Relaxed structures: Fm-3m Ca(110) on Pna21 CdP2(100)

4 cells of Ca(110) on 3 of CdP2(100), with [001] along [010]; the film is strained by −1.3% and −2.8% in the plane and +1.4% along its normal. The learned potential PET-MAD placed the film on the substrate, for up to three pairs of terminations. DFT then relaxed up to 6 Å on each side of the interface, with the rest of the substrate held and the rest of the film rigid, and the same atoms of each slab alone.

The strained slab of Fm-3m Ca(110) alone (Ca24), relaxed in r2SCAN+rVV10:
24
Lattice="0 5.4024 0 -15.5102 0 0 0 0 23.04" pbc="T T F"
Ca -14.387 0.552 6.648
Ca -10.511 0.551 6.648
Ca -2.756 0.551 6.648
Ca -6.634 0.551 6.652
Ca -12.445 3.252 8.582
Ca -8.567 3.252 8.584
Ca -4.691 3.253 8.585
Ca -0.814 3.253 8.582
Ca -14.38 0.558 10.516
Ca -10.501 0.559 10.517
Ca -6.624 0.559 10.518
Ca -2.747 0.559 10.515
Ca -12.44 3.261 12.523
Ca -8.563 3.261 12.523
Ca -4.685 3.261 12.523
Ca -0.808 3.261 12.523
Ca -14.384 0.555 14.46
Ca -10.506 0.555 14.46
Ca -6.629 0.555 14.46
Ca -2.751 0.555 14.46
Ca -12.449 3.254 16.392
Ca -8.572 3.254 16.392
Ca -4.694 3.254 16.392
Ca -0.817 3.254 16.392
